Relaxed crystal structures

MnFe5Co6 (Immm), relaxed in r2SCAN:
{"group": "Immm", "cell": {"a": 4.023, "b": 5.69, "c": 12.062}, "sites": [["Mn", "2a", 0, 0, 0], ["Fe", "2d", 0.5, 0, 0.5], ["Fe", "4i", 0, 0, 0.3331], ["Fe", "4j", 0.5, 0, 0.1654], ["Co", "4h", 0, 0.2448, 0.5], ["Co", "8l", 0, 0.2526, 0.1685]]}

Ti5FeCo6 (Immm), relaxed in r2SCAN:
{"group": "Immm", "cell": {"a": 4.191, "b": 5.924, "c": 12.58}, "sites": [["Ti", "2a", 0, 0, 0], ["Ti", "4i", 0, 0, 0.336], ["Ti", "4j", 0.5, 0, 0.1674], ["Fe", "2d", 0.5, 0, 0.5], ["Co", "4h", 0, 0.2482, 0.5], ["Co", "8l", 0, 0.2512, 0.1656]]}

FeCo6Al5 (Cmmm), relaxed in r2SCAN:
{"group": "Cmmm", "cell": {"a": 4.038, "b": 12.133, "c": 5.589}, "sites": [["Fe", "2a", 0, 0, 0], ["Co", "4l", 0, 0.5, 0.2484], ["Co", "8n", 0, 0.1655, 0.2492], ["Al", "2d", 0, 0, 0.5], ["Al", "4i", 0, 0.3335, 0], ["Al", "4j", 0, 0.3322, 0.5]]}

FeCo6Al5 (P-3m1), relaxed in r2SCAN:
{"group": "P-3m1", "cell": {"a": 4.005, "c": 9.834}, "sites": [["Fe", "1a", 0, 0, 0], ["Co", "2d", "1/3", "2/3", 0.0824], ["Co", "2c", 0, 0, 0.2515], ["Co", "2d", "1/3", "2/3", 0.582], ["Al", "2d", "1/3", "2/3", 0.834], ["Al", "2d", "1/3", "2/3", 0.3334], ["Al", "1b", 0, 0, 0.5]]}

Zr3FeCo8 (R3m), relaxed in r2SCAN:
{"group": "R3m", "cell": {"a": 4.836, "c": 23.772}, "sites": [["Zr", "3a", 0, 0, 0], ["Zr", "3a", 0, 0, 0.1279], ["Zr", "3a", 0, 0, 0.5112], ["Fe", "3a", 0, 0, 0.6317], ["Co", "3a", 0, 0, 0.3164], ["Co", "3a", 0, 0, 0.8161], ["Co", "9b", 0.1674, 0.8326, 0.3989], ["Co", "9b", 0.1659, 0.8341, 0.9011]]}

Zr3FeCo8 (P-4m2), relaxed in r2SCAN:
{"group": "P-4m2", "cell": {"a": 4.823, "c": 6.908}, "sites": [["Fe", "1a", 0, 0, 0], ["Zr", "1c", 0.5, 0.5, 0.5], ["Zr", "2g", 0, 0.5, 0.7715], ["Co", "4j", 0.2476, 0, 0.6281], ["Co", "4k", 0.2482, 0.5, 0.1231]]}
